Relaxed structures from a DFT study of an O vacancy near the interface of SiO2 on Si(001) under 1.5% biaxial tension

They can include metastable forms and reference structures, such as a clean host or a free molecule. Learned potentials proposed many of the starting structures, and made any amorphous part.

A periodic cell (H6O68Si133, charge +1, net moment 1 μB), relaxed in r2SCAN:
207
Lattice="11.0519 0 0 0 11.0519 0 0.5807 0.1501 29.684" pbc="T T T"
O 2.856 8.322 0.164
O 8.452 2.744 0.258
Si 4.469 4.174 0.644
Si 1.699 7.215 0.601
Si 3.983 9.453 0.621
Si 1.311 1.293 0.716
Si 9.292 9.246 0.715
Si 7.362 1.601 0.76
Si 9.57 3.822 0.838
Si 7.581 7.503 0.751
Si 2.876 5.509 1.838
Si 8.444 5.603 1.941
Si 0.093 8.329 1.941
Si 5.668 8.336 1.91
Si 2.867 0.025 1.96
Si 5.763 2.81 2.04
Si 8.426 11.012 2.059
Si 0.054 2.66 2.156
Si 4.294 6.878 3.234
Si 4.29 1.404 3.294
Si 1.511 4.157 3.287
Si 9.857 6.891 3.335
Si 1.47 9.706 3.317
Si 7.082 4.231 3.365
Si 6.947 9.717 3.362
Si 9.777 1.287 3.476
Si 2.896 2.78 4.639
Si 2.892 8.279 4.594
Si 8.399 8.291 4.633
Si 5.615 0.04 4.713
Si 8.416 2.779 4.706
Si 0.159 5.52 4.689
Si 5.639 5.553 4.676
Si 0.137 11.011 4.765
Si 1.518 1.397 6.021
Si 7.014 1.415 6.045
Si 9.818 4.139 6.035
Si 4.265 4.158 6.009
Si 1.535 6.921 6.009
Si 7.029 6.929 6.014
Si 9.765 9.64 6.041
Si 4.234 9.667 6.001
Si 8.409 5.526 7.35
Si 5.634 2.79 7.374
Si 11.187 2.756 7.383
Si 2.895 5.535 7.368
Si 5.635 8.307 7.356
Si 11.169 8.278 7.36
Si 2.871 11.054 7.361
Si 8.402 11.058 7.372
Si 4.251 1.395 8.693
Si 9.786 1.381 8.732
Si 1.519 4.136 8.715
Si 7.024 4.16 8.719
Si 4.268 6.923 8.723
Si 9.801 6.887 8.696
Si 1.475 9.688 8.711
Si 7.006 9.688 8.713
Si 11.178 5.502 10.039
Si 2.856 8.309 10.046
Si 8.401 8.267 10.011
Si 5.615 11.089 10.04
Si 2.901 2.765 10.075
Si 8.395 2.769 10.067
Si 5.648 5.537 10.076
Si 11.166 11.063 10.096
Si 1.534 1.399 11.447
Si 6.969 1.415 11.407
Si 4.281 4.141 11.439
Si 9.799 4.146 11.401
Si 1.504 6.874 11.379
Si 7.046 6.911 11.408
Si 9.754 9.634 11.368
Si 4.22 9.724 11.373
Si 5.617 8.338 12.644
Si 11.12 8.201 12.687
Si 8.324 11.008 12.655
Si 5.64 2.802 12.849
Si 11.18 2.798 12.768
Si 2.911 5.548 12.773
Si 8.419 5.495 12.769
Si 2.887 11.065 12.825
Si 9.736 1.315 13.913
Si 1.452 9.54 13.991
Si 6.91 9.694 14.04
Si 9.746 6.9 14.133
Si 4.35 6.972 14.052
Si 4.257 1.427 14.227
Si 1.543 4.185 14.151
Si 7.084 4.172 14.207
Si 11.044 10.888 15.19
Si 8.266 8.3 15.349
Si 8.507 2.651 15.399
Si 2.895 8.28 15.373
Si 5.859 5.808 15.474
Si 5.66 11.068 15.529
Si 3.059 3.014 15.577
Si 11.113 5.608 15.661
O 1.048 0.815 15.973
Si 9.508 9.789 16.567
Si 10.261 3.604 16.656
Si 4.339 4.603 16.657
Si 4.097 9.747 16.733
Si 7.436 1.057 16.801
Si 2.006 6.63 16.813
O 2.361 2.601 17.048
Si 7.014 7.212 17.049
Si 0.857 1.975 17.085
O 3.164 5.602 17.285
O 8.521 10.934 17.256
H 3.18 10.647 17.486
O 10.196 8.717 17.665
O 5.132 3.838 17.848
Si 10.683 7.178 17.791
H 9.854 3.874 18.049
O 6.946 1.901 18.113
O 1.207 7.145 18.18
Si 5.521 8.663 18.192
O 0.414 1.21 18.436
O 7.62 4.444 18.606
Si 6.428 3.337 18.667
O 9.692 6.275 18.671
Si 8.069 5.989 18.881
O 6.123 9.978 18.99
O 4.952 7.647 19.351
Si 11.189 1.408 20.021
O 5.941 3.159 20.175
O 9.59 1.289 20.32
O 0.743 2.849 20.39
O 7.866 6.285 20.468
Si 5.88 10.564 20.496
O 4.884 0.783 20.578
O 0.872 0.197 20.827
O 3.356 2.921 20.8
Si 4.838 2.342 21.035
Si 4.781 7.821 20.965
O 7.321 11.025 21.031
O 1.863 5.128 21.056
Si 1.918 3.505 21.292
O 3.244 7.465 21.312
O 5.197 9.348 21.338
Si 11.328 9.792 21.285
Si 8.85 0.293 21.384
O 9.699 9.957 21.411
O 5.721 6.798 21.776
Si 7.189 6.151 21.955
Si 2.503 6.231 22.059
O 7.105 4.6 22.435
O 5.331 2.555 22.559
O 0.891 9.399 22.734
O 8.889 1.003 22.821
O 1.561 3.069 22.8
O 3.61 5.384 22.878
O 1.417 6.836 23.083
O 7.964 7.011 23.086
Si 6.325 3.533 23.394
H 2.035 3.441 23.552
Si 0.745 8.146 23.757
O 10.255 7.808 24.008
O 7.329 2.578 24.229
Si 8.24 1.232 24.276
O 5.434 4.401 24.432
Si 4.037 5.204 24.416
Si 8.799 7.311 24.447
O 7.365 10.956 24.667
O 2.821 4.316 25.037
O 4.188 6.657 25.091
O 1.436 8.536 25.152
O 9.488 1.488 25.275
O 8.908 5.914 25.277
O 8.151 8.503 25.356
O 5.63 8.902 25.451
H 2.889 10.597 25.473
Si 7.057 9.678 25.64
O 0.832 2.74 25.861
Si 4.722 7.748 26.169
Si 2.263 9.477 26.184
Si 2.11 3.625 26.321
Si 10.393 2.275 26.357
O 9.602 3.662 26.708
Si 9.17 5.236 26.729
O 3.436 8.512 26.809
O 3.235 2.69 27.008
O 5.454 4.181 27.135
O 7.048 10.331 27.134
O 5.592 6.882 27.247
O 1.678 4.82 27.308
O 1.247 10.094 27.297
O 10.38 6.085 27.432
O 5.465 1.462 27.454
O 10.639 1.186 27.55
O 7.784 5.367 27.554
Si 4.683 2.86 27.706
Si 6.195 5.475 27.806
Si 6.261 0.237 28.182
Si 0.631 5.583 28.268
Si 11.28 10.913 28.26
O 10.146 9.888 28.83
O 1.449 6.79 28.976
H 7.87 7.409 29.002
O 5.208 10.351 28.991
O 7.338 0.949 29.155
O 4.491 3.173 29.288
O 11.123 4.503 29.325
H 2.428 2.342 29.373
O 5.916 5.393 29.41
O 0.992 0.321 29.608

A periodic cell (H6O68Si133, charge +1, net moment 1 μB), relaxed in r2SCAN:
207
Lattice="11.0519 0 0 0 11.0519 0 0.5807 0.1501 29.684" pbc="T T T"
O 2.859 8.31 0.148
O 8.452 2.738 0.25
Si 4.478 4.168 0.631
Si 1.7 7.206 0.587
Si 3.986 9.44 0.609
Si 1.334 1.253 0.66
Si 7.363 1.594 0.747
Si 7.6 7.495 0.733
Si 9.316 9.243 0.692
Si 9.584 3.802 0.827
Si 2.882 5.498 1.836
Si 8.463 5.597 1.938
Si 0.107 8.332 1.946
Si 5.684 8.325 1.9
Si 2.879 0.018 1.958
Si 5.775 2.814 2.044
Si 0.067 2.611 2.127
Si 8.439 11.005 2.051
Si 4.303 6.875 3.223
Si 4.302 1.403 3.289
Si 1.515 4.132 3.263
Si 9.872 6.892 3.332
Si 1.483 9.709 3.317
Si 7.096 4.234 3.361
Si 6.96 9.711 3.353
Si 9.781 1.283 3.469
Si 2.909 2.783 4.645
Si 2.911 8.282 4.602
Si 8.417 8.295 4.644
Si 5.634 0.043 4.713
Si 8.431 2.785 4.713
Si 0.179 5.511 4.681
Si 5.656 5.562 4.683
Si 0.151 11.014 4.775
Si 1.528 1.408 6.027
Si 7.027 1.424 6.045
Si 4.277 4.17 6.011
Si 9.834 4.151 6.035
Si 1.548 6.92 6.002
Si 7.041 6.942 6.022
Si 4.251 9.678 6.003
Si 9.78 9.651 6.052
Si 0.151 2.775 7.401
Si 5.656 2.805 7.386
Si 8.433 5.541 7.362
Si 2.914 5.552 7.386
Si 0.144 8.28 7.37
Si 5.653 8.326 7.375
Si 2.891 11.066 7.373
Si 8.418 11.078 7.39
Si 4.263 1.423 8.699
Si 9.799 1.407 8.748
Si 1.529 4.166 8.729
Si 7.048 4.184 8.726
Si 4.285 6.948 8.742
Si 9.811 6.913 8.711
Si 1.497 9.694 8.716
Si 7.016 9.717 8.73
Si 8.415 8.302 10.037
Si 5.628 0.07 10.066
Si 2.921 2.795 10.085
Si 8.416 2.804 10.103
Si 11.194 5.537 10.07
Si 5.683 5.565 10.09
Si 2.885 8.338 10.086
Si 11.188 11.07 10.092
Si 1.538 1.415 11.421
Si 6.972 1.458 11.432
Si 4.303 4.189 11.438
Si 9.813 4.194 11.443
Si 1.518 6.914 11.412
Si 7.057 6.955 11.437
Si 9.771 9.672 11.389
Si 4.242 9.772 11.422
Si 11.231 2.806 12.749
Si 11.133 8.252 12.727
Si 5.645 8.383 12.708
Si 8.335 11.048 12.68
Si 2.945 5.578 12.781
Si 8.445 5.58 12.822
Si 2.889 0.077 12.853
Si 5.643 2.852 12.875
Si 9.735 1.391 13.905
Si 1.45 9.62 14.023
Si 1.572 4.192 14.122
Si 4.315 7.047 14.092
Si 6.976 9.72 14.11
Si 7.059 4.264 14.218
Si 9.812 6.945 14.216
Si 4.255 1.491 14.273
Si 11.03 10.981 15.219
Si 8.518 2.767 15.372
Si 2.841 8.342 15.435
Si 11.269 5.542 15.507
Si 5.82 5.881 15.514
Si 8.374 8.378 15.481
Si 5.667 11.117 15.535
Si 3.075 3.092 15.646
O 1.044 0.977 15.901
Si 10.26 3.746 16.637
Si 7.388 1.226 16.743
Si 9.518 9.978 16.719
Si 4.249 4.775 16.757
Si 4.111 9.795 16.754
Si 1.796 6.733 16.851
Si 0.81 2.083 17.066
O 2.328 2.682 17.1
Si 7.04 7.255 17.068
O 3.035 5.752 17.323
O 8.462 11.133 17.252
H 3.219 10.715 17.52
O 6.863 2.126 17.998
O 5.096 4.141 17.996
H 9.846 4.109 18.008
O 10.149 9.186 18.005
O 1.073 7.389 18.173
Si 5.505 8.642 18.209
O 11.331 1.253 18.344
Si 6.418 3.522 18.692
O 7.657 4.589 18.715
O 9.687 6.665 18.836
Si 10.751 7.934 18.88
Si 8.12 6.157 18.953
O 6.153 9.895 19.068
O 4.886 7.601 19.33
Si 11.102 1.112 19.937
O 5.954 3.151 20.177
O 9.51 1.054 20.307
O 0.669 10.723 20.386
O 4.862 0.741 20.533
O 7.817 6.418 20.535
Si 5.793 10.476 20.547
O 0.756 2.411 20.573
O 3.36 2.839 20.756
Si 11.021 9.309 20.847
Si 4.656 7.732 20.939
Si 4.852 2.297 20.992
O 1.725 4.856 21.167
O 3.144 7.22 21.243
O 7.189 10.925 21.213
O 4.979 9.288 21.322
O 9.476 9.664 21.267
Si 1.905 3.227 21.362
Si 8.774 11.124 21.387
O 5.636 6.792 21.81
Si 7.12 6.181 21.983
Si 2.465 5.991 22.067
O 0.745 8.858 22.192
O 7.078 4.609 22.407
O 5.341 2.495 22.523
O 9.003 0.731 22.84
O 3.647 5.19 22.832
O 1.721 2.764 22.895
O 1.46 6.594 23.186
O 7.873 7.015 23.153
Si 6.358 3.47 23.327
H 2.171 3.243 23.597
Si 0.721 7.991 23.555
O 10.26 7.702 23.999
O 7.429 2.506 24.065
Si 8.297 1.143 24.225
O 5.479 4.275 24.432
Si 4.093 5.099 24.374
Si 8.787 7.277 24.462
O 7.368 10.93 24.695
O 1.462 8.746 24.773
O 4.275 6.585 24.975
O 2.869 4.271 25.059
O 9.513 1.465 25.248
O 8.89 5.873 25.284
O 8.187 8.482 25.392
O 5.643 8.87 25.44
H 2.952 10.659 25.466
Si 7.07 9.643 25.649
O 0.828 2.747 25.868
Si 2.239 9.49 25.989
Si 4.7 7.698 26.074
Si 10.391 2.256 26.342
Si 2.116 3.614 26.327
O 3.341 8.429 26.604
O 9.578 3.627 26.721
Si 9.147 5.203 26.733
O 3.21 2.665 27.051
O 5.426 4.164 27.129
O 1.175 10.021 27.118
O 7.044 10.293 27.149
O 5.525 6.86 27.218
O 1.684 4.83 27.295
O 5.467 1.445 27.44
O 10.357 6.053 27.444
O 10.646 1.161 27.531
O 7.754 5.355 27.549
Si 4.677 2.836 27.705
Si 6.161 5.47 27.782
Si 6.258 0.221 28.171
Si 11.318 10.867 28.167
Si 0.626 5.569 28.259
O 10.193 9.871 28.813
O 1.431 6.782 28.979
H 7.885 7.394 28.986
O 5.194 10.348 28.984
O 7.329 0.936 29.154
O 4.523 3.141 29.297
O 11.143 4.478 29.321
H 2.454 2.372 29.39
O 5.894 5.4 29.392
O 1.134 0.259 29.464

A periodic cell (H6O68Si133, charge -1, net moment 1 μB), relaxed in r2SCAN:
207
Lattice="11.0519 0 0 0 11.0519 0 0.5807 0.1501 29.684" pbc="T T T"
O 2.864 8.308 0.159
O 8.459 2.73 0.257
Si 4.471 4.169 0.648
Si 1.707 7.205 0.61
Si 3.99 9.441 0.627
Si 1.317 1.277 0.713
Si 9.301 9.234 0.717
Si 7.367 1.59 0.766
Si 9.575 3.808 0.849
Si 7.592 7.491 0.753
Si 2.884 5.498 1.846
Si 8.452 5.59 1.947
Si 0.102 8.318 1.946
Si 5.679 8.323 1.912
Si 2.873 0.011 1.962
Si 5.768 2.802 2.041
Si 8.434 10.999 2.06
Si 0.063 2.641 2.156
Si 4.308 6.864 3.24
Si 4.3 1.389 3.297
Si 1.524 4.135 3.289
Si 9.87 6.876 3.339
Si 1.48 9.692 3.325
Si 7.091 4.217 3.37
Si 6.96 9.701 3.367
Si 9.789 1.27 3.48
Si 2.91 2.765 4.647
Si 2.907 8.265 4.6
Si 8.414 8.276 4.641
Si 5.629 0.026 4.715
Si 8.429 2.764 4.709
Si 0.174 5.5 4.688
Si 5.653 5.539 4.685
Si 0.15 10.997 4.774
Si 1.534 1.381 6.032
Si 7.029 1.399 6.047
Si 4.281 4.142 6.019
Si 9.836 4.123 6.038
Si 1.55 6.897 6.005
Si 7.047 6.913 6.024
Si 4.252 9.652 6.007
Si 9.782 9.621 6.05
Si 0.151 2.743 7.392
Si 5.655 2.773 7.381
Si 2.91 5.521 7.375
Si 8.433 5.508 7.356
Si 11.191 8.249 7.358
Si 5.654 8.294 7.365
Si 2.891 11.035 7.37
Si 8.416 11.044 7.377
Si 4.272 1.379 8.701
Si 9.806 1.36 8.736
Si 1.535 4.126 8.725
Si 7.055 4.139 8.723
Si 4.289 6.907 8.729
Si 9.82 6.872 8.709
Si 1.5 9.647 8.707
Si 7.022 9.677 8.726
Si 8.42 8.26 10.023
Si 2.921 2.748 10.073
Si 8.42 2.746 10.083
Si 5.679 5.521 10.066
Si 11.197 5.49 10.058
Si 2.891 8.293 10.066
Si 11.188 11.018 10.072
Si 5.633 11.077 10.061
Si 1.542 1.349 11.404
Si 6.997 1.391 11.435
Si 4.314 4.136 11.423
Si 9.824 4.12 11.418
Si 1.535 6.862 11.397
Si 7.058 6.901 11.407
Si 9.776 9.625 11.384
Si 4.256 9.71 11.413
Si 11.226 2.724 12.722
Si 11.137 8.192 12.699
Si 5.674 8.337 12.686
Si 8.337 10.975 12.694
Si 2.947 5.51 12.759
Si 8.454 5.522 12.759
Si 2.891 11.064 12.834
Si 5.663 2.8 12.852
Si 9.747 1.312 13.923
Si 4.343 6.981 14.044
Si 1.444 9.557 14.015
Si 1.566 4.105 14.082
Si 7.032 9.601 14.14
Si 4.283 1.422 14.239
Si 7.093 4.212 14.194
Si 9.826 6.854 14.162
Si 11.039 10.911 15.253
Si 8.53 2.708 15.379
Si 2.872 8.271 15.374
Si 11.267 5.502 15.467
Si 5.846 5.839 15.477
Si 5.703 11.043 15.487
Si 3.097 3.034 15.564
Si 8.53 8.251 15.56
O 1.075 0.894 15.926
Si 10.294 3.688 16.617
Si 7.39 1.156 16.75
Si 4.276 4.703 16.682
Si 1.846 6.636 16.748
Si 4.108 9.752 16.691
Si 9.546 9.929 16.79
O 2.379 2.643 17.046
Si 0.865 2.04 17.051
Si 7.028 7.217 17.055
O 3.088 5.688 17.281
O 8.482 11.097 17.293
H 3.209 10.679 17.439
Si 10.41 7.462 17.66
O 5.07 4.018 17.933
O 6.825 2.008 18.033
H 9.875 4.021 17.994
O 0.995 7.254 18.009
O 10.127 9.089 18.094
Si 5.516 8.663 18.164
O 0.41 1.246 18.395
Si 6.383 3.434 18.662
O 7.622 4.482 18.661
O 9.629 6.472 18.765
Si 8.065 6.05 18.905
O 6.117 9.971 18.994
O 4.948 7.655 19.35
Si 11.166 1.372 19.973
O 5.921 3.173 20.179
O 9.568 1.252 20.292
O 0.711 2.798 20.422
O 7.787 6.311 20.504
Si 5.856 10.557 20.483
O 4.867 0.783 20.568
O 0.837 0.137 20.758
O 3.333 2.906 20.811
Si 4.825 2.342 21.015
Si 4.75 7.827 20.95
O 1.828 5.097 21.063
O 7.287 11.017 21.058
Si 11.285 9.74 21.233
Si 1.887 3.474 21.293
O 3.21 7.451 21.292
O 5.15 9.358 21.339
Si 8.828 0.274 21.366
O 9.666 9.938 21.435
O 5.662 6.825 21.83
Si 2.474 6.216 22.033
Si 7.133 6.17 21.97
O 7.062 4.618 22.465
O 5.312 2.541 22.553
O 0.866 9.388 22.703
O 8.875 1.011 22.802
O 1.549 3.053 22.816
O 3.582 5.376 22.869
O 1.399 6.821 23.076
O 7.912 7.015 23.123
Si 6.294 3.523 23.389
H 2.029 3.454 23.547
Si 0.727 8.143 23.724
O 10.24 7.801 24.006
O 7.307 2.572 24.227
Si 8.231 1.234 24.252
O 5.392 4.368 24.442
Si 4.015 5.201 24.4
Si 8.786 7.31 24.449
O 7.368 10.951 24.665
O 2.792 4.333 25.041
O 4.188 6.652 25.079
O 1.425 8.535 25.123
O 9.477 1.496 25.26
O 8.911 5.913 25.287
O 8.157 8.501 25.38
O 5.631 8.899 25.451
H 2.884 10.59 25.457
Si 7.06 9.677 25.638
O 0.826 2.732 25.87
Si 4.719 7.741 26.155
Si 2.252 9.467 26.157
Si 2.103 3.623 26.32
Si 10.382 2.267 26.35
O 9.597 3.657 26.712
Si 9.17 5.233 26.734
O 3.427 8.505 26.788
O 3.238 2.691 26.996
O 5.462 4.173 27.135
O 7.045 10.332 27.133
O 5.585 6.876 27.24
O 1.677 4.809 27.32
O 1.239 10.085 27.274
O 10.381 6.076 27.442
O 10.624 1.168 27.536
O 5.459 1.455 27.458
O 7.783 5.365 27.557
Si 4.683 2.858 27.704
Si 6.193 5.473 27.805
Si 6.26 0.233 28.186
Si 11.278 10.901 28.248
Si 0.631 5.574 28.28
O 10.152 9.873 28.826
O 1.452 6.78 28.982
H 7.883 7.4 29.003
O 5.211 10.342 28.992
O 7.34 0.946 29.152
O 4.487 3.175 29.283
O 11.125 4.488 29.33
H 2.439 2.325 29.371
O 5.912 5.391 29.407
O 1.002 0.314 29.585

A periodic cell (H6O68Si133, charge -1, net moment 1 μB), relaxed in r2SCAN:
207
Lattice="11.0519 0 0 0 11.0519 0 0.5807 0.1501 29.684" pbc="T T T"
O 2.856 8.311 0.153
O 8.445 2.741 0.256
Si 1.7 7.21 0.625
Si 3.98 9.44 0.643
Si 1.337 1.264 0.702
Si 4.479 4.173 0.674
Si 9.32 9.25 0.735
Si 7.361 1.6 0.784
Si 7.604 7.506 0.773
Si 9.574 3.801 0.858
Si 2.878 5.502 1.856
Si 5.678 8.334 1.922
Si 2.876 0.017 1.982
Si 8.467 5.6 1.96
Si 0.108 8.333 1.971
Si 5.777 2.819 2.07
Si 8.434 11.011 2.073
Si 0.05 2.61 2.151
Si 4.298 1.409 3.317
Si 1.51 4.13 3.287
Si 4.301 6.88 3.253
Si 7.097 4.242 3.393
Si 9.871 6.894 3.362
Si 1.48 9.711 3.351
Si 6.955 9.717 3.381
Si 9.774 1.282 3.507
Si 2.908 8.285 4.611
Si 8.412 8.3 4.649
Si 5.629 0.049 4.726
Si 2.904 2.787 4.655
Si 8.428 2.791 4.724
Si 0.177 5.51 4.693
Si 5.651 5.567 4.695
Si 0.146 11.018 4.79
Si 1.526 1.411 6.045
Si 4.274 4.173 6.027
Si 1.549 6.92 6.017
Si 7.041 6.947 6.037
Si 4.248 9.679 6.019
Si 7.025 1.43 6.061
Si 9.833 4.149 6.053
Si 9.775 9.65 6.067
Si 0.148 2.777 7.399
Si 5.65 2.81 7.38
Si 8.431 5.544 7.356
Si 2.912 5.555 7.383
Si 5.651 8.33 7.371
Si 11.188 8.28 7.361
Si 2.888 11.069 7.369
Si 8.414 11.081 7.383
Si 4.264 1.421 8.698
Si 9.798 1.405 8.748
Si 1.53 4.166 8.73
Si 7.049 4.182 8.724
Si 4.286 6.948 8.742
Si 9.813 6.911 8.712
Si 1.495 9.691 8.711
Si 7.017 9.719 8.731
Si 5.625 0.073 10.047
Si 8.415 8.304 10.015
Si 2.92 2.795 10.065
Si 8.414 2.805 10.082
Si 11.192 5.537 10.051
Si 5.684 5.565 10.069
Si 2.882 8.34 10.065
Si 11.185 11.067 10.072
Si 1.541 1.41 11.403
Si 6.975 1.453 11.419
Si 4.307 4.184 11.42
Si 9.816 4.189 11.425
Si 1.522 6.911 11.397
Si 7.061 6.953 11.419
Si 9.773 9.666 11.374
Si 4.243 9.771 11.403
Si 11.231 2.804 12.716
Si 11.136 8.25 12.7
Si 5.645 8.383 12.674
Si 8.339 11.045 12.652
Si 2.889 0.074 12.824
Si 5.643 2.849 12.846
Si 2.95 5.574 12.751
Si 8.446 5.577 12.79
Si 9.747 1.381 13.882
Si 1.453 9.616 14.001
Si 1.579 4.184 14.092
Si 4.321 7.044 14.065
Si 6.978 9.715 14.081
Si 4.256 1.487 14.248
Si 7.064 4.257 14.19
Si 9.814 6.938 14.188
Si 11.031 10.97 15.194
Si 8.52 2.76 15.336
Si 2.844 8.335 15.406
Si 11.275 5.537 15.472
Si 5.82 5.872 15.484
Si 8.371 8.369 15.452
Si 5.671 11.113 15.506
Si 3.075 3.087 15.614
O 1.041 0.943 15.924
Si 10.26 3.742 16.601
Si 7.394 1.222 16.711
Si 4.249 4.768 16.723
Si 4.116 9.788 16.728
Si 9.513 9.968 16.682
Si 1.8 6.725 16.817
Si 0.809 2.086 17.046
Si 7.037 7.248 17.044
O 2.327 2.682 17.078
O 8.465 11.129 17.235
O 3.038 5.747 17.306
H 3.233 10.702 17.512
O 6.872 2.119 17.981
O 5.093 4.133 17.975
H 9.848 4.106 17.975
O 10.143 9.184 17.986
O 1.073 7.38 18.15
Si 5.505 8.634 18.184
O 11.342 1.295 18.361
Si 6.417 3.515 18.662
O 7.654 4.584 18.716
O 9.687 6.661 18.834
Si 10.75 7.93 18.844
Si 8.114 6.157 18.931
O 6.156 9.881 19.064
O 4.885 7.601 19.325
Si 11.102 1.119 19.94
O 5.95 3.144 20.153
O 9.51 1.058 20.315
O 0.664 10.723 20.379
O 4.861 0.734 20.526
O 7.82 6.414 20.526
Si 5.794 10.469 20.533
O 0.751 2.4 20.622
O 3.359 2.833 20.756
Si 11.015 9.3 20.82
Si 4.661 7.73 20.929
Si 4.856 2.293 20.974
O 1.729 4.849 21.191
O 3.15 7.215 21.248
O 9.47 9.657 21.248
O 7.186 10.926 21.207
O 4.98 9.286 21.319
Si 1.913 3.221 21.383
Si 8.773 11.118 21.381
O 5.641 6.793 21.807
Si 7.126 6.181 21.973
Si 2.47 5.993 22.079
O 0.733 8.853 22.176
O 7.078 4.609 22.402
O 5.346 2.494 22.506
O 9.002 0.708 22.843
O 1.757 2.762 22.921
O 3.649 5.195 22.85
O 1.459 6.604 23.19
O 7.879 7.009 23.151
Si 6.358 3.467 23.319
Si 0.716 8.003 23.549
H 2.195 3.258 23.62
O 7.431 2.499 24.048
O 10.256 7.712 24
Si 8.301 1.138 24.228
O 5.479 4.261 24.43
Si 4.098 5.096 24.393
Si 8.785 7.28 24.468
O 7.368 10.932 24.708
O 1.46 8.768 24.759
O 4.292 6.582 24.984
O 2.87 4.276 25.078
O 9.521 1.477 25.238
O 8.896 5.881 25.292
O 8.179 8.488 25.392
O 5.639 8.875 25.459
H 2.952 10.66 25.483
Si 7.065 9.65 25.673
O 0.83 2.754 25.883
Si 2.228 9.494 25.998
Si 4.699 7.698 26.094
Si 10.39 2.259 26.353
Si 2.116 3.62 26.355
O 3.327 8.42 26.597
O 9.57 3.63 26.713
Si 9.149 5.208 26.748
O 3.214 2.671 27.067
O 5.423 4.169 27.137
O 1.158 10.021 27.114
O 5.521 6.861 27.234
O 7.04 10.305 27.164
O 1.679 4.838 27.311
O 10.363 6.053 27.449
O 10.634 1.152 27.524
O 5.464 1.447 27.455
O 7.749 5.361 27.545
Si 4.681 2.841 27.733
Si 6.158 5.47 27.809
Si 6.253 0.225 28.206
Si 11.318 10.871 28.189
Si 0.622 5.57 28.293
O 10.204 9.88 28.843
O 1.428 6.781 29.003
H 7.892 7.406 29.023
O 5.188 10.344 28.998
O 7.324 0.946 29.174
O 4.532 3.152 29.314
O 11.125 4.467 29.326
O 1.165 0.29 29.442
O 5.897 5.397 29.409
H 2.465 2.401 29.452
